Relaxed structures from a DFT study of the fcc Cu(111) / 3 Si atoms per nm² / fcc Cu(111) junction

They can include metastable forms and reference structures, such as a clean host or a free molecule. Learned potentials proposed many of the starting structures, and made any amorphous part.

One of the parted halves (Cu70Si2), relaxed in r2SCAN with the first 24 atoms held:
72
Lattice="8.7585 0 0 -4.3793 7.5851 0 0 0 32" pbc="T T F"
Cu 2.92 0 6.5
Cu 7.299 0 6.5
Cu 0.73 1.264 6.5
Cu 5.109 1.264 6.5
Cu -1.46 2.528 6.5
Cu 2.92 2.528 6.5
Cu 0.73 3.793 6.5
Cu 5.109 3.793 6.5
Cu -1.46 5.057 6.5
Cu 2.92 5.057 6.5
Cu -3.649 6.321 6.5
Cu 0.73 6.321 6.5
Cu 1.46 0 8.564
Cu 5.839 0 8.564
Cu -0.73 1.264 8.564
Cu 3.649 1.264 8.564
Cu 1.46 2.528 8.564
Cu 5.839 2.528 8.564
Cu -0.73 3.793 8.564
Cu 3.649 3.793 8.564
Cu -2.92 5.057 8.564
Cu 1.46 5.057 8.564
Cu -0.73 6.321 8.564
Cu 3.649 6.321 8.564
Cu 0.011 0.002 10.617
Cu 4.39 0.003 10.618
Cu 2.196 1.265 10.623
Cu 6.576 1.267 10.622
Cu 0.007 2.527 10.628
Cu 4.387 2.528 10.627
Cu -2.183 3.79 10.623
Cu 2.197 3.79 10.624
Cu 0.011 5.053 10.617
Cu 4.389 5.054 10.617
Cu -2.178 6.32 10.617
Cu 2.201 6.32 10.618
Cu 2.933 0.004 12.676
Cu 7.313 0.005 12.676
Cu 0.742 1.264 12.699
Cu 5.122 1.264 12.699
Cu -1.451 2.527 12.698
Cu 2.928 2.527 12.697
Cu 0.742 3.791 12.7
Cu 5.12 3.79 12.699
Cu -1.447 5.049 12.676
Cu 2.932 5.049 12.676
Cu -3.64 6.319 12.675
Cu 0.739 6.32 12.676
Cu -2.914 5.066 14.748
Cu 1.465 5.067 14.748
Cu -0.739 6.319 14.731
Cu 3.641 6.319 14.729
Cu -2.913 7.572 14.746
Cu 1.466 7.572 14.747
Cu -0.713 1.26 14.753
Cu 3.667 1.26 14.752
Cu 1.478 2.527 14.772
Cu 5.859 2.527 14.772
Cu -0.713 3.794 14.754
Cu 3.666 3.793 14.753
Cu 2.2 1.232 16.815
Cu 6.578 1.233 16.817
Cu 0.007 2.525 16.788
Cu 4.388 2.526 16.788
Cu -2.18 3.82 16.819
Cu 2.198 3.819 16.816
Cu 0.005 5.084 16.838
Cu 4.386 5.085 16.835
Si -2.186 6.32 16.811
Si 2.194 6.318 16.812
Cu 0.009 7.551 16.834
Cu 4.386 7.552 16.833

One of the parted halves (Cu48), relaxed in r2SCAN with the first 24 atoms held:
48
Lattice="8.7585 0 0 -4.3793 7.5851 0 0 0 32" pbc="T T F"
Cu 4.375 0.002 23.003
Cu 8.755 0.002 23.003
Cu 2.186 1.266 23.003
Cu 6.565 1.266 23.003
Cu -0.004 2.53 23.003
Cu 4.375 2.53 23.003
Cu 2.186 3.794 23.003
Cu 6.565 3.794 23.003
Cu -0.004 5.059 23.003
Cu 4.375 5.059 23.003
Cu -2.193 6.323 23.003
Cu 2.186 6.323 23.003
Cu 1.456 0.002 25.068
Cu 5.835 0.002 25.068
Cu 3.646 1.266 25.068
Cu 8.025 1.266 25.068
Cu 1.456 2.53 25.068
Cu 5.835 2.53 25.068
Cu -0.734 3.794 25.068
Cu 3.646 3.794 25.068
Cu 1.456 5.059 25.068
Cu 5.835 5.059 25.068
Cu -0.734 6.323 25.068
Cu 3.646 6.323 25.068
Cu 1.47 0.001 18.919
Cu 5.848 0.001 18.918
Cu -0.719 1.264 18.918
Cu 3.66 1.265 18.918
Cu 1.471 2.529 18.919
Cu 5.85 2.529 18.918
Cu -0.719 3.793 18.919
Cu 3.66 3.794 18.919
Cu -2.908 5.058 18.918
Cu 1.47 5.057 18.918
Cu -0.719 6.322 18.918
Cu 3.66 6.321 18.918
Cu 2.923 0.001 20.954
Cu 7.303 0 20.954
Cu 0.735 1.265 20.955
Cu 5.114 1.266 20.954
Cu -1.455 2.529 20.954
Cu 2.925 2.53 20.955
Cu 0.734 3.794 20.955
Cu 5.114 3.794 20.954
Cu -1.456 5.058 20.954
Cu 2.924 5.058 20.954
Cu -3.645 6.322 20.954
Cu 0.734 6.322 20.954

One of the parted halves (Cu70Si2), relaxed in r2SCAN with the first 24 atoms held:
72
Lattice="8.7585 0 0 -4.3793 7.5851 0 0 0 32" pbc="T T F"
Cu 4.375 0.002 23.003
Cu 8.755 0.002 23.003
Cu 2.186 1.266 23.003
Cu 6.565 1.266 23.003
Cu -0.004 2.53 23.003
Cu 4.375 2.53 23.003
Cu 2.186 3.794 23.003
Cu 6.565 3.794 23.003
Cu -0.004 5.059 23.003
Cu 4.375 5.059 23.003
Cu -2.193 6.323 23.003
Cu 2.186 6.323 23.003
Cu 1.456 0.002 25.068
Cu 5.835 0.002 25.068
Cu 3.646 1.266 25.068
Cu 8.025 1.266 25.068
Cu 1.456 2.53 25.068
Cu 5.835 2.53 25.068
Cu -0.734 3.794 25.068
Cu 3.646 3.794 25.068
Cu 1.456 5.059 25.068
Cu 5.835 5.059 25.068
Cu -0.734 6.323 25.068
Cu 3.646 6.323 25.068
Cu -0.705 1.272 14.743
Cu 3.674 1.271 14.746
Cu -0.706 3.785 14.743
Cu 3.674 3.784 14.745
Cu 1.476 2.529 14.765
Cu 5.857 2.528 14.763
Cu -2.906 5.063 14.776
Cu 1.473 5.064 14.783
Cu -0.738 6.32 14.76
Cu 3.644 6.321 14.76
Cu -2.906 7.576 14.78
Cu 1.474 7.579 14.781
Cu 2.211 1.253 16.815
Cu 6.591 1.254 16.815
Cu 0.019 2.528 16.805
Cu 4.399 2.528 16.806
Cu -2.168 3.804 16.814
Cu 2.212 3.803 16.815
Cu 0.007 5.066 16.819
Cu 4.389 5.066 16.818
Si -2.182 6.32 16.821
Si 2.198 6.321 16.822
Cu -4.372 7.575 16.819
Cu 0.009 7.575 16.82
Cu -0.709 1.278 18.891
Cu 3.671 1.278 18.892
Cu 1.478 2.528 18.879
Cu 5.858 2.529 18.878
Cu -0.708 3.779 18.891
Cu 3.671 3.779 18.892
Cu -2.908 5.059 18.869
Cu 1.471 5.058 18.87
Cu -0.739 6.321 18.889
Cu 3.64 6.321 18.889
Cu -2.908 7.584 18.87
Cu 1.471 7.584 18.871
Cu 2.924 0.003 20.945
Cu 7.305 0.004 20.946
Cu 0.74 1.265 20.943
Cu 5.118 1.265 20.943
Cu 0.739 3.794 20.943
Cu 5.118 3.794 20.943
Cu -1.455 5.055 20.946
Cu 2.925 5.056 20.945
Cu -3.642 6.321 20.939
Cu 0.737 6.322 20.938
Cu -1.454 2.529 20.951
Cu 2.925 2.529 20.951
